Relaxed crystal structures

Y4GaS2 (Cmcm), relaxed in r2SCAN:
{"group": "Cmcm", "cell": {"a": 3.901, "b": 12.951, "c": 13.351}, "sites": [["Y", "4a", 0, 0, 0], ["Y", "4c", 0, 0.4388, 0.25], ["Y", "8f", 0, 0.2716, 0.6207], ["Ga", "4c", 0, 0.1087, 0.25], ["S", "8f", 0, 0.3644, 0.0598]]}

SmYS2 (R-3m), relaxed in r2SCAN:
{"group": "R-3m", "cell": {"a": 3.944, "c": 19.468}, "sites": [["Y", "3a", 0, 0, 0], ["Sm", "3b", 0, 0, 0.5], ["S", "6c", 0, 0, 0.2531]]}

CeY4S7 (Cm), relaxed in r2SCAN:
{"group": "Cm", "cell": {"a": 13.037, "b": 3.834, "c": 11.71, "beta": 104.52}, "sites": [["Ce", "2a", 0, 0, 0], ["Y", "2a", 0.1128, 0, 0.422], ["Y", "2a", 0.2234, 0, 0.8363], ["Y", "2a", 0.4123, 0, 0.6057], ["Y", "2a", 0.8125, 0, 0.2365], ["S", "2a", 0.068, 0, 0.6333], ["S", "2a", 0.1582, 0, 0.2114], ["S", "2a", 0.363, 0, 0.0687], ["S", "2a", 0.4553, 0, 0.3696], ["S", "2a", 0.6149, 0, 0.9128], ["S", "2a", 0.7709, 0, 0.4711], ["S", "2a", 0.8494, 0, 0.7668]]}

Y2NpS3 (P-3m1), relaxed in r2SCAN:
{"group": "P-3m1", "cell": {"a": 3.92, "c": 9.715}, "sites": [["Np", "1a", 0, 0, 0], ["Y", "2d", "1/3", "2/3", 0.6705], ["S", "2d", "1/3", "2/3", 0.1734], ["S", "1b", 0, 0, 0.5]]}
